Crystal record: Fr3Cs3H2Cl4 (C2/m)

This crystal was built from Fr3HF2 (P-3m1; itself a constructed crystal) by replacing 50% of the Fr by Cs in an ordered pattern, then replacing F by Cl.

r2SCAN: meta-GGA DFT (our DFT code), gave the structure
HSE06: hybrid DFT (our DFT code), at the r2SCAN geometry
PBEsol: plane-wave DFT (our DFT code), relaxed for itself
PET-MAD-S 1.6: machine-learned potential, relaxed for itself

Computing times, on virtual CPUs of a shared AMD EPYC server
Method | k-points | One run
r2SCAN (our DFT code) | 5×3×5 | 2.2 min on 1 CPU
PBEsol (our DFT code) | 5×3×5 | 84 s on 1 CPU
r2SCAN+SOC (our DFT code) | 5×3×5 | 2.3 min on 12 CPUs
OFR2 (VASP) | 5×3×5 | not given
r2SCANh (VASP) | 3×2×3 | not given
HSE06 (our DFT code) | 3×2×3 | 63 s on 2 CPUs
PET-MAD-S 1.6 | n/a | under 1 s on 1 CPU
One run is the wall time to compute the 12-atom cell from scratch, at fixed geometry with those k-points, plus any analysis of its bands, orbitals and charges, which differs between methods.

Monoclinic, C2/m (No. 12), with a = 25.428 Å, b = 4.863 Å, c = 8.424 Å, β = 109.3°
H 4i (0.2516, 0, 0.242)
Cl 4i (0.4124, 0, 0.076), 4i (0.0892, 0, 0.420)
Cs 2a (0, 0, 0), 4i (0.8251, 0, 0.157)
Fr 2d (0, 1/2, 1/2), 4i (0.3215, 0, 0.657)

At 0 K, r2SCAN finds a vibration that is very soft or unstable, though PBEsol finds no imaginary vibration at the zone centre.

Property | Method and value
Band gap (eV) | r2SCAN gives 3.28, HSE06 gives 3.86, PBEsol gives 2.81
Formation energy (eV/atom) | r2SCAN gives −1.541, PBEsol gives −1.362, PET-MAD-S 1.6 gives −1.526
Volume per atom (Å³) | r2SCAN gives 40.97, PBEsol gives 38.91, PET-MAD-S 1.6 gives 40.31
Mean static permittivity | PBEsol gives 7.4
Bulk modulus (GPa) | PBEsol gives 12, PET-MAD-S 1.6 gives 10
Harmonic-mean electron mass (m_e) | r2SCAN gives 0.485, PBEsol gives 0.461
Mean electronic permittivity | r2SCAN gives 2.53, PBEsol gives 2.77
Shear modulus (GPa) | PBEsol gives 6, PET-MAD-S 1.6 gives 5
Debye temperature from elasticity (K) | PBEsol gives 118, PET-MAD-S 1.6 gives 108

In r2SCAN the gap is nearly direct; the valence edge is mainly H s.